Relaxed point defects in Ga4Sb2SnTe (I-4)

Each is one defect in a periodic cell, named by the atoms that it adds and removes. Nearby atoms may have rearranged, and its site needn't be the most stable one. Unless it was free, the lattice is the bulk crystal's, which may come from another functional.

One interstitial Sb atom (Ga24Sb13Sn6Te6, charge +1), loosely relaxed in r2SCAN:
49
Lattice="3.0943 -9.2829 -6.1403 3.0943 9.2829 -6.1403 9.2829 -3.0943 6.1403" pbc="T T T"
Sb 6.173 -3.163 -9.256
Ga 5.028 1.528 -7.874
Ga 4.632 -4.602 -7.612
Ga 7.696 -1.655 -7.624
Sb 3.464 3.037 -6.447
Sn 6.205 -6.178 -6.262
Sb 9.311 -3.137 -6.158
Sn 6.249 -0.04 -6.194
Sn 12.254 0.009 -6.073
Ga 4.733 -7.732 -4.814
Ga 13.953 -4.723 -4.67
Ga 7.622 -4.594 -4.732
Ga 4.641 -1.463 -4.699
Ga 7.785 1.467 -4.708
Ga 4.658 4.668 -4.708
Ga 10.49 -7.381 -4.639
Ga 10.704 -1.48 -4.62
Sb 3.257 -6.151 -3.299
Te 6.18 -9.293 -3.088
Te 6.146 -3.038 -3.13
Te 12.436 -3.048 -3.124
Te 6.22 3.06 -3.13
Sb 9.211 6.152 -3.093
Sb 9.077 -5.919 -2.997
Sb 3.199 -0.124 -2.975
Sb 9.234 0.001 -3.006
Te 11.737 -8.948 -2.627
Ga 7.77 -7.687 -1.47
Ga 4.582 -4.648 -1.537
Ga 10.853 -4.543 -1.489
Ga 1.532 -1.59 -1.473
Ga 4.628 1.564 -1.516
Ga 7.797 4.584 -1.478
Ga 7.721 -1.505 -1.404
Ga 10.827 1.45 -1.425
Ga 10.532 -11.013 -1.286
Sb 6.17 -6.165 -0.027
Sb 12.375 -6.113 -0.018
Sn 3.097 -3.107 -0.045
Sn 9.252 -3.101 0.036
Sb 6.12 0.064 0.043
Sn 9.298 3.045 0.037
Sb 12.363 6.157 -0.021
Sb 9.53 -0.311 0.97
Ga 11.562 -1.789 1.26
Ga 10.856 -7.777 1.383
Ga 7.69 -4.606 1.501
Ga 4.612 -1.592 1.454
Te 9.283 -6.227 3.03

One interstitial Sb atom (Ga24Sb13Sn6Te6, charge +3), relaxed in r2SCAN:
49
Lattice="3.0943 -9.2829 -6.1403 3.0943 9.2829 -6.1403 9.2829 -3.0943 6.1403" pbc="T T T"
Sb 6.185 -0.004 -12.264
Sb 6.219 -3.096 -9.16
Sb 6.178 3.096 -9.208
Ga 4.717 -4.621 -7.598
Ga 7.736 -1.552 -7.6
Ga 4.735 1.511 -7.637
Sb 3.136 3.079 -6.163
Sn 6.143 -6.229 -6.132
Sb 9.291 -3.112 -6.135
Sn 6.229 -0.014 -6.139
Sb 9.259 3.095 -6.122
Sn 6.192 6.174 -6.127
Ga 7.711 -4.694 -4.728
Ga 10.878 -1.557 -4.703
Ga 4.623 -1.505 -4.733
Ga 7.729 1.517 -4.653
Ga 4.599 -7.7 -4.639
Ga 10.624 -7.472 -4.581
Ga 14.027 -4.732 -4.632
Ga 4.608 4.736 -4.639
Te 6.083 -3.194 -3.164
Te 6.206 -9.279 -3.081
Te 12.421 -3.127 -3.096
Sb 9.353 0.02 -3.116
Te 6.175 3.094 -3.076
Sb 9.134 -6.065 -2.969
Sb 3.222 -0.107 -2.974
Sb 9.269 6.185 -3.021
Ga 7.661 -1.692 -1.642
Ga 10.968 1.724 -1.623
Ga 10.836 -4.641 -1.5
Ga 4.6 1.587 -1.466
Ga 7.739 4.639 -1.49
Ga 10.736 -10.881 -1.401
Ga 7.732 -7.732 -1.425
Ga 4.54 -4.699 -1.426
Ga 1.619 -1.514 -1.389
Sn 9.283 -9.243 0.001
Sb 12.377 -6.198 -0.035
Sn 9.283 -3.136 -0.015
Sb 6.168 0.002 -0.001
Sb 9.276 0.013 -0.007
Sn 9.304 3.147 -0.004
Ga 10.891 -7.8 1.443
Ga 7.638 -4.545 1.475
Ga 4.658 -1.646 1.512
Ga 11.006 -1.788 1.563
Te 9.415 -6.049 2.956
Te 9.242 0.006 3.111

One interstitial Sb atom (Ga24Sb13Sn6Te6, charge -1), relaxed in r2SCAN:
49
Lattice="3.0943 -9.2829 -6.1403 3.0943 9.2829 -6.1403 9.2829 -3.0943 6.1403" pbc="T T T"
Sb 6.252 -2.97 -9.306
Ga 7.729 -1.519 -7.654
Ga 4.749 1.541 -7.706
Ga 4.974 -4.345 -7.484
Sb 3.171 3.1 -6.293
Sn 6.177 -0.039 -6.188
Sb 9.241 -3.111 -6.136
Sn 12.193 0.008 -6.085
Sb 9.181 3.143 -6.148
Sn 6.316 -6.082 -6.043
Ga 4.569 -7.62 -4.826
Ga 13.917 -4.659 -4.775
Ga 4.737 -1.658 -4.709
Ga 7.696 1.48 -4.701
Ga 4.598 4.701 -4.729
Ga 10.699 -1.496 -4.611
Ga 7.859 -4.675 -4.512
Sb 3.084 -6.179 -3.155
Sb 3.201 -0.238 -3.172
Te 6.155 -9.21 -3.134
Te 12.36 -3.087 -3.101
Te 6.045 3.001 -3.119
Te 12.281 3.064 -3.114
Sb 8.94 6.007 -3.051
Te 6.23 -3.135 -3.023
Sb 9.157 -0.024 -3.049
Sb 9.292 -6.112 -2.912
Ga 4.36 1.509 -1.57
Ga 10.323 -10.927 -1.49
Ga 4.49 -4.626 -1.492
Ga 1.478 -1.503 -1.542
Ga 10.683 1.492 -1.468
Ga 7.699 -7.665 -1.441
Ga 7.599 4.471 -1.432
Ga 10.737 -4.518 -1.336
Ga 7.668 -1.438 -1.348
Sn 2.992 -3.039 -0.067
Sb 12.348 -6.197 -0.034
Sb 5.98 0.119 -0.034
Sn 9.201 3.03 0.046
Sn 9.206 -2.937 0.158
Ga 11.193 -1.727 1.329
Ga 10.792 -7.818 1.408
Ga 4.563 -1.592 1.434
Ga 7.599 -4.542 1.506
Ga 7.515 1.692 1.526
Sb 8.119 -0.645 2.394
Te 10.572 -0.41 3.579
Sb 9.14 -3.003 5.983

One interstitial Sb atom (Ga24Sb13Sn6Te6, charge -3), loosely relaxed in r2SCAN:
49
Lattice="3.0943 -9.2829 -6.1403 3.0943 9.2829 -6.1403 9.2829 -3.0943 6.1403" pbc="T T T"
Sb 6.35 -3.041 -9.326
Ga 7.746 -1.48 -7.678
Ga 5.064 -4.538 -7.589
Ga 4.686 1.638 -7.603
Sb 3.254 -3.14 -6.273
Sb 9.304 -3.032 -6.173
Sn 6.221 0.04 -6.224
Sn 6.359 -6.248 -6.109
Sn 12.303 -0.014 -6.087
Sb 9.185 3.146 -6.083
Sn 11.468 -5.805 -5.297
Ga 4.617 -7.75 -4.796
Ga 13.904 -4.847 -4.777
Ga 4.764 -1.586 -4.767
Ga 4.675 4.684 -4.809
Ga 7.998 -4.824 -4.679
Ga 10.746 -1.441 -4.576
Ga 7.752 1.444 -4.65
Ga 10.314 -8.905 -3.351
Te 6.241 -3.282 -3.251
Sb 3.163 -0.088 -3.32
Te 6.152 3.088 -3.154
Te 6.284 -9.233 -3.129
Sb 3.144 -6.238 -3.14
Sb 9.288 6.083 -3.138
Te 12.405 -3.063 -3.045
Sb 9.325 0.14 -2.967
Sb 9.39 -6.228 -2.942
Ga 7.79 -1.665 -1.723
Ga 4.465 1.533 -1.714
Ga 10.597 -10.791 -1.55
Ga 1.636 -1.469 -1.627
Ga 4.567 -4.643 -1.532
Ga 7.806 4.593 -1.473
Ga 10.848 -4.626 -1.399
Ga 7.755 -7.603 -1.334
Ga 10.578 2.183 -1.308
Sb 6.052 -0.139 -0.452
Sb 12.34 0.148 -0.186
Sn 3.114 -3.011 -0.099
Sn 9.303 -3.024 -0.054
Sb 12.28 6.131 -0.139
Sb 8.542 0.685 0.519
Ga 10.988 -7.825 1.311
Ga 10.955 -1.521 1.304
Ga 7.808 -4.584 1.389
Ga 4.768 -1.592 1.402
Te 9.485 -6.17 2.833
Te 10.064 -0.461 3.593

One interstitial Sb atom (Ga24Sb13Sn6Te6, charge +2, atomic moments summing to 0.5 μB), loosely relaxed in r2SCAN:
49
Lattice="3.0943 -9.2829 -6.1403 3.0943 9.2829 -6.1403 9.2829 -3.0943 6.1403" pbc="T T T"
Sb 6.259 -3.112 -9.183
Te 9.265 0.016 -9.199
Ga 4.701 -4.607 -7.642
Ga 7.732 -1.575 -7.573
Ga 4.811 1.535 -7.636
Sn 6.126 -6.21 -6.176
Sb 9.31 -3.115 -6.117
Sn 6.249 -0.019 -6.118
Sb 3.248 3.066 -6.142
Sb 9.249 3.107 -6.124
Sn 6.191 6.174 -6.137
Ga 4.605 -7.696 -4.678
Ga 7.697 -4.698 -4.74
Ga 4.612 -1.512 -4.749
Ga 10.864 -1.538 -4.661
Ga 14.029 -4.736 -4.622
Ga 7.762 1.503 -4.621
Ga 4.692 4.696 -4.627
Te 6.08 -3.183 -3.189
Sb 3.094 -6.175 -3.116
Te 12.445 -3.107 -3.076
Sb 9.136 -6.06 -2.988
Sb 3.196 -0.117 -2.994
Sb 9.359 0.017 -3.047
Te 6.207 3.071 -3.032
Sb 9.24 6.194 -3.041
Ga 7.584 -1.637 -1.565
Ga 4.538 -4.689 -1.459
Ga 10.811 -4.605 -1.512
Ga 4.555 1.567 -1.477
Ga 11.028 1.681 -1.529
Ga 7.782 4.634 -1.455
Ga 10.717 -10.886 -1.412
Ga 7.734 -7.714 -1.425
Ga 1.598 -1.541 -1.419
Sb 12.368 -6.178 -0.08
Sn 9.264 -9.253 0.002
Sn 9.258 -3.106 -0.023
Sb 6.078 0.012 0.018
Sb 9.297 -0.01 0.046
Sn 9.32 3.114 0.03
Sb 12.367 6.173 -0.002
Ga 10.887 -7.781 1.404
Ga 7.638 -4.531 1.468
Ga 11.069 -1.78 1.493
Ga 4.597 -1.618 1.518
Ga 7.49 1.766 1.536
Te 9.396 -6.067 2.931
Te 9.213 0.006 3.105

One interstitial Sb atom (Ga24Sb13Sn6Te6, charge -2, atomic moments summing to 0.6 μB), loosely relaxed in r2SCAN:
49
Lattice="3.0943 -9.2829 -6.1403 3.0943 9.2829 -6.1403 9.2829 -3.0943 6.1403" pbc="T T T"
Sb 6.3 -3.077 -9.275
Ga 7.703 -1.451 -7.684
Ga 4.687 1.672 -7.628
Ga 4.97 -4.552 -7.545
Sb 3.204 -3.102 -6.245
Sb 9.28 -2.974 -6.18
Sn 6.194 0.068 -6.208
Sn 6.328 -6.239 -6.108
Sn 12.329 0.047 -6.13
Ga 4.618 -7.746 -4.769
Ga 4.774 -1.593 -4.758
Ga 4.657 4.719 -4.804
Ga 7.989 -4.797 -4.731
Ga 13.893 -4.806 -4.666
Ga 7.774 1.479 -4.681
Ga 10.764 -1.382 -4.616
Ga 10.263 -8.971 -3.324
Sb 3.179 -0.112 -3.284
Te 6.259 -3.29 -3.245
Te 6.154 3.121 -3.165
Te 6.278 -9.212 -3.112
Sb 3.148 -6.203 -3.138
Sb 9.529 -6.2 -3.133
Te 12.412 -3.02 -3.065
Sb 9.299 6.126 -3.11
Sb 9.284 0.115 -2.987
Ga 7.776 -1.671 -1.702
Ga 4.465 1.566 -1.708
Ga 1.623 -1.475 -1.583
Ga 10.649 -10.839 -1.452
Ga 7.848 -7.531 -1.459
Ga 4.579 -4.632 -1.51
Ga 10.844 -4.612 -1.46
Ga 7.721 4.69 -1.5
Ga 10.571 2.004 -1.329
Sb 6.027 -0.141 -0.446
Sn 9.301 -3.053 -0.058
Sn 3.125 -3 -0.073
Sb 12.328 0.133 -0.146
Sb 12.286 6.095 -0.055
Sb 6.148 -6.136 0.011
Sb 8.551 0.515 0.544
Sn 8.597 3.3 0.578
Ga 10.977 -1.593 1.316
Ga 10.957 -7.784 1.357
Ga 7.793 -4.581 1.418
Ga 4.747 -1.559 1.435
Te 9.429 -6.168 2.911
Te 10.038 -0.52 3.611

One interstitial Sn atom (Ga24Sb12Sn7Te6, charge +2), relaxed in r2SCAN:
49
Lattice="3.0943 -9.2829 -6.1403 3.0943 9.2829 -6.1403 9.2829 -3.0943 6.1403" pbc="T T T"
Sb 6.188 -0.014 -12.22
Te 9.304 -0.019 -9.175
Sb 6.055 -2.988 -9.047
Ga 4.582 1.439 -7.703
Ga 7.722 -1.543 -7.563
Ga 4.638 -4.635 -7.499
Sn 6.179 -6.164 -6.08
Sb 3.061 -3.085 -6.068
Sb 9.282 -3.104 -6.122
Sn 6.187 -0.025 -6.096
Sn 12.392 -0.021 -6.088
Sb 3.06 3.088 -6.074
Sn 6.19 3.126 -6.04
Ga 7.791 -4.709 -4.65
Ga 13.913 -4.705 -4.657
Ga 10.808 -1.521 -4.66
Ga 4.654 -7.716 -4.642
Ga 4.562 -1.451 -4.62
Ga 7.936 1.304 -4.543
Ga 4.449 4.884 -4.516
Sb 3.125 -6.175 -3.069
Te 12.289 -3.187 -3.1
Te 6.307 -2.976 -3.122
Sb 9.273 -6.19 -3.02
Sb 3.083 0 -2.979
Te 12.372 3.082 -3.012
Sb 9.303 6.186 -2.987
Sb 9.408 -0.11 -2.913
Te 6.173 3.092 -2.946
Ga 4.744 -4.496 -1.563
Ga 10.802 -10.848 -1.401
Ga 7.822 -7.76 -1.438
Ga 10.729 -4.686 -1.388
Ga 1.56 -1.538 -1.424
Ga 4.548 1.514 -1.356
Ga 10.791 1.571 -1.391
Ga 7.814 4.67 -1.397
Ga 7.798 -1.524 -1.338
Sb 6.245 -6.198 0.032
Sn 9.282 -3.11 0.075
Sn 3.11 -3.039 0.053
Sb 6.181 0.001 0.068
Sn 9.252 3.066 0.06
Ga 10.819 -7.777 1.521
Ga 7.701 1.589 1.544
Ga 7.714 -4.567 1.558
Ga 4.716 -1.619 1.557
Ga 10.835 -1.633 1.568
Te 9.285 0.003 3.128

One interstitial Sn atom (Ga24Sb12Sn7Te6, charge -2), loosely relaxed in r2SCAN:
49
Lattice="3.0943 -9.2829 -6.1403 3.0943 9.2829 -6.1403 9.2829 -3.0943 6.1403" pbc="T T T"
Sb 6.258 -2.993 -9.299
Ga 7.737 -1.536 -7.652
Ga 4.766 1.542 -7.74
Ga 4.951 -4.344 -7.468
Sn 6.166 -0.056 -6.201
Sb 9.191 3.111 -6.168
Sb 9.226 -3.133 -6.113
Sn 12.215 -0.027 -6.111
Sn 6.324 -6.057 -6.036
Ga 4.593 -7.636 -4.844
Ga 13.952 -4.677 -4.802
Ga 4.724 -1.694 -4.733
Ga 7.699 1.453 -4.715
Ga 4.603 4.69 -4.734
Ga 10.722 -1.511 -4.631
Ga 7.872 -4.714 -4.465
Sb 3.104 -6.18 -3.182
Sb 3.223 -0.233 -3.201
Te 6.159 -9.223 -3.134
Te 12.41 -3.084 -3.147
Sb 9.163 -0.049 -3.065
Te 6.038 2.971 -3.132
Te 12.284 3.05 -3.128
Te 6.222 -3.135 -3.013
Sb 8.898 5.997 -3.017
Sb 9.354 -6.09 -2.868
Te 1.323 2.697 -2.576
Ga 1.51 -1.51 -1.579
Ga 4.323 1.523 -1.572
Ga 10.363 -10.972 -1.497
Ga 7.739 -7.676 -1.465
Ga 4.5 -4.64 -1.494
Ga 10.666 1.491 -1.48
Ga 7.605 -1.381 -1.352
Ga 7.566 4.454 -1.421
Ga 10.668 -4.318 -1.258
Sb 12.463 0.005 -0.187
Sb 12.302 -6.167 -0.074
Sn 3.002 -3.047 -0.073
Sb 5.954 0.181 -0.012
Sn 9.19 3.029 0.047
Sn 9.035 -2.742 0.357
Ga 11.212 -1.703 1.325
Ga 10.804 -7.829 1.373
Ga 4.579 -1.588 1.423
Ga 7.544 -4.566 1.541
Ga 7.565 1.66 1.575
Sn 8.117 -0.697 2.402
Sb 9.175 -3.033 5.97

One interstitial Sn atom (Ga24Sb12Sn7Te6, charge -4), relaxed in r2SCAN:
49
Lattice="3.0943 -9.2829 -6.1403 3.0943 9.2829 -6.1403 9.2829 -3.0943 6.1403" pbc="T T T"
Sb 6.359 -3.132 -9.175
Ga 4.763 1.537 -7.752
Ga 7.817 -1.583 -7.608
Ga 4.794 -4.385 -7.447
Ga 13.285 -2.129 -7.223
Sb 9.237 2.981 -6.28
Sn 6.206 -0.057 -6.242
Sn 6.261 -6.053 -6.091
Sb 9.414 -3.024 -6.074
Ga 4.698 -1.603 -4.752
Ga 4.64 4.624 -4.761
Ga 4.685 -7.663 -4.733
Ga 14.12 -4.842 -4.676
Ga 7.668 1.466 -4.719
Ga 7.958 -4.721 -4.631
Ga 10.75 -1.303 -4.598
Sb 8.338 5.383 -3.63
Sb 3.118 -0.129 -3.275
Sb 3.145 -6.155 -3.154
Te 12.484 -3.035 -3.233
Te 6.092 3.024 -3.159
Te 6.25 -9.279 -3.122
Te 6.232 -3.127 -3.1
Te 12.274 3.101 -3.124
Sb 9.392 -6.093 -2.955
Sb 9.154 0.038 -3.013
Ga 4.29 1.652 -1.743
Ga 1.539 -1.499 -1.611
Ga 7.851 -7.717 -1.534
Ga 4.564 -4.635 -1.475
Ga 7.537 -1.356 -1.407
Ga 10.66 1.581 -1.427
Ga 10.592 -4.146 -1.348
Ga 8.564 5.305 -1.009
Sb 12.427 -0.003 -0.208
Sb 5.858 0.254 -0.177
Sb 12.248 -6.038 -0.08
Sn 3.002 -3.036 -0.103
Sn 9.278 -9.242 0.024
Sb 0.032 -0.024 -0.001
Sn 9.201 3.021 0.198
Sn 8.855 -2.676 0.415
Ga 4.647 -1.558 1.346
Ga 11.02 -1.577 1.336
Ga 10.868 -7.75 1.416
Ga 7.533 -4.69 1.444
Ga 7.523 1.407 1.613
Sn 7.615 -1.099 2.628
Te 10.222 -0.405 3.606

One interstitial Sn atom (Ga24Sb12Sn7Te6, charge +1, atomic moments summing to 0.5 μB), relaxed in r2SCAN:
49
Lattice="3.0943 -9.2829 -6.1403 3.0943 9.2829 -6.1403 9.2829 -3.0943 6.1403" pbc="T T T"
Sb 6.184 0 -12.21
Te 9.304 -0.003 -9.165
Sb 6.213 3.119 -9.151
Sb 6.038 -2.94 -9.049
Ga 4.533 1.42 -7.701
Ga 7.704 -1.498 -7.554
Ga 4.651 -4.618 -7.503
Sb 9.271 -3.097 -6.159
Sn 6.161 -6.169 -6.064
Sb 3.058 -3.083 -6.068
Sn 6.166 0.01 -6.076
Sn 12.414 -0.016 -6.096
Sb 3.085 3.101 -6.055
Sb 9.362 3.061 -6.088
Sn 6.186 3.086 -5.982
Sn 6.196 6.236 -6.049
Ga 7.789 -4.694 -4.667
Ga 13.89 -4.702 -4.685
Ga 10.809 -1.529 -4.704
Ga 4.626 -7.691 -4.608
Ga 4.565 -1.45 -4.614
Ga 7.939 1.309 -4.506
Ga 4.424 4.911 -4.503
Te 12.225 -3.223 -3.161
Sb 9.27 -6.207 -3.059
Te 6.301 -2.99 -3.125
Sb 3.072 -0.002 -2.982
Te 12.388 3.086 -3.013
Sb 9.323 6.175 -3.001
Sb 9.442 -0.118 -2.931
Te 6.126 3.082 -2.93
Ga 4.754 -4.499 -1.473
Ga 10.812 -10.849 -1.412
Ga 7.849 -7.745 -1.437
Ga 10.709 -4.707 -1.41
Ga 1.576 -1.534 -1.398
Ga 7.817 -1.526 -1.366
Ga 10.827 1.547 -1.412
Ga 7.808 4.659 -1.421
Ga 4.528 1.495 -1.332
Sn 9.269 3.048 0.011
Sn 9.29 -3.108 0.066
Sb 6.194 -0.014 0.055
Ga 10.843 -7.788 1.537
Ga 7.74 -4.577 1.54
Ga 7.72 1.589 1.51
Ga 4.722 -1.616 1.562
Ga 10.847 -1.623 1.554
Te 9.297 0.014 3.117

One interstitial Sn atom (Ga24Sb12Sn7Te6, charge -1, atomic moments summing to 0.5 μB), loosely relaxed in r2SCAN:
49
Lattice="3.0943 -9.2829 -6.1403 3.0943 9.2829 -6.1403 9.2829 -3.0943 6.1403" pbc="T T T"
Sb 6.271 -2.971 -9.293
Ga 4.713 1.563 -7.671
Ga 7.717 -1.5 -7.641
Ga 4.981 -4.29 -7.446
Sn 6.155 -0.027 -6.175
Sn 12.266 -0.041 -6.177
Sb 9.196 3.096 -6.188
Sb 9.226 -3.094 -6.119
Sn 6.302 -6.047 -5.989
Ga 4.558 -7.631 -4.817
Ga 13.916 -4.666 -4.734
Ga 4.735 -1.633 -4.666
Ga 7.701 1.471 -4.707
Ga 4.607 4.688 -4.717
Ga 10.757 -1.491 -4.645
Ga 7.893 -4.688 -4.476
Te 12.283 3.044 -3.152
Te 6.155 -9.22 -3.138
Sb 3.069 -6.193 -3.144
Te 12.352 -3.085 -3.068
Sb 3.161 -0.221 -3.147
Sb 9.182 -0.025 -3.076
Te 6.033 2.98 -3.113
Sb 8.895 5.984 -3.08
Te 6.234 -3.146 -3.006
Sb 9.371 -6.163 -2.931
Te 1.342 2.722 -2.483
Ga 10.391 -11.03 -1.565
Ga 4.298 1.553 -1.557
Ga 7.738 -7.698 -1.48
Ga 4.495 -4.647 -1.493
Ga 1.467 -1.547 -1.541
Ga 10.667 1.524 -1.495
Ga 7.63 -1.399 -1.385
Ga 7.55 4.5 -1.441
Ga 10.696 -4.492 -1.287
Sn 3.001 -3.059 -0.068
Sb 12.402 0.029 -0.134
Sb 5.956 0.16 -0.065
Sb 12.346 -6.152 0.005
Sn 9.209 3.097 -0.001
Sn 9.103 -2.873 0.215
Ga 10.808 -7.845 1.377
Ga 11.139 -1.682 1.379
Ga 4.576 -1.577 1.403
Ga 7.607 1.644 1.436
Ga 7.548 -4.579 1.497
Sn 8.21 -0.685 2.366
Sb 9.149 -3.046 6.005

One interstitial Sn atom (Ga24Sb12Sn7Te6, charge -3, atomic moments summing to 0.5 μB), loosely relaxed in r2SCAN:
49
Lattice="3.0943 -9.2829 -6.1403 3.0943 9.2829 -6.1403 9.2829 -3.0943 6.1403" pbc="T T T"
Sb 6.186 -0.015 -12.252
Sb 6.358 -3.084 -9.179
Ga 4.712 1.551 -7.677
Ga 7.811 -1.544 -7.601
Ga 4.86 -4.376 -7.456
Ga 13.285 -2.142 -7.274
Sn 6.207 -0.026 -6.213
Sn 6.263 -6.08 -6.063
Sb 9.401 -3.003 -6.08
Ga 4.65 -7.658 -4.707
Ga 4.707 -1.561 -4.711
Ga 7.657 1.522 -4.703
Ga 4.632 4.642 -4.739
Ga 14.06 -4.804 -4.627
Ga 7.949 -4.692 -4.638
Ga 10.745 -1.292 -4.595
Sb 8.353 5.396 -3.669
Sb 3.078 -0.135 -3.239
Te 6.25 -9.271 -3.124
Sb 3.108 -6.175 -3.118
Te 6.229 -3.137 -3.106
Te 12.385 -3.046 -3.122
Te 6.071 3.049 -3.125
Te 12.28 3.108 -3.145
Sb 9.378 -6.149 -3.007
Sb 9.153 0.086 -3.021
Ga 4.285 1.636 -1.733
Ga 1.505 -1.515 -1.573
Ga 7.818 -7.715 -1.521
Ga 4.547 -4.632 -1.478
Ga 10.664 -4.419 -1.357
Ga 7.581 -1.385 -1.439
Ga 10.677 1.613 -1.45
Ga 8.53 5.332 -1.043
Sb 12.385 0.031 -0.154
Sb 5.889 0.217 -0.213
Sb 6.147 -6.264 -0.127
Sn 2.992 -3.038 -0.094
Sn 9.281 -9.249 -0.015
Sb 12.316 -6.086 -0.025
Sn 9.218 3.071 0.148
Sn 9.035 -2.853 0.179
Ga 4.648 -1.553 1.332
Ga 10.855 -7.779 1.431
Ga 7.56 -4.635 1.43
Ga 10.979 -1.567 1.375
Ga 7.579 1.43 1.498
Sn 7.66 -1.066 2.601
Te 10.234 -0.409 3.65

Te in place of one Ga atom (Ga23Sb12Sn6Te7, charge +1), relaxed in r2SCAN:
48
Lattice="3.0943 -9.2829 -6.1403 3.0943 9.2829 -6.1403 9.2829 -3.0943 6.1403" pbc="T T T"
Sb 6.214 -3.065 -9.226
Te 9.698 -0.361 -8.973
Ga 4.622 -4.549 -7.67
Ga 7.762 -1.604 -7.593
Ga 4.692 1.566 -7.598
Sn 6.183 -6.069 -6.24
Sn 6.249 0.005 -6.205
Sb 9.254 -3.181 -6.097
Sn 12.399 -0.015 -6.067
Sn 6.174 6.199 -6.103
Ga 13.925 -4.711 -4.67
Ga 4.643 -1.459 -4.73
Ga 10.788 -1.53 -4.685
Ga 7.749 1.502 -4.682
Ga 4.609 4.681 -4.663
Te 4.454 -7.69 -4.564
Ga 7.735 -4.742 -4.577
Te 6.188 -3.055 -3.08
Te 12.388 -3.09 -3.091
Sb 3.098 -0.002 -3.111
Sb 9.294 0.009 -3.103
Sb 9.322 6.085 -3.107
Sb 9.28 -6.231 -3.028
Sb 2.914 -5.91 -2.971
Te 6.161 3.073 -3.049
Ga 10.66 -10.762 -1.587
Ga 10.75 -4.619 -1.491
Ga 1.641 -1.524 -1.482
Ga 7.805 -1.486 -1.485
Ga 10.77 1.513 -1.472
Ga 7.782 4.642 -1.453
Ga 7.847 -7.758 -1.381
Ga 4.642 -4.597 -1.408
Ga 4.545 1.476 -1.446
Sb 12.195 6.159 -0.197
Sb 6.205 -6.202 -0.012
Sb 12.353 -6.131 -0.034
Sn 9.263 -3.076 -0.028
Sb 6.195 -0.005 -0.009
Sb 12.374 0 -0.008
Sn 9.283 3.076 -0.019
Ga 10.796 -7.677 1.417
Ga 7.763 -4.616 1.449
Ga 4.787 -1.712 1.436
Ga 10.848 -1.615 1.435
Ga 7.7 1.618 1.459
Te 9.283 0.005 3.025
Te 9.272 -6.166 3.073
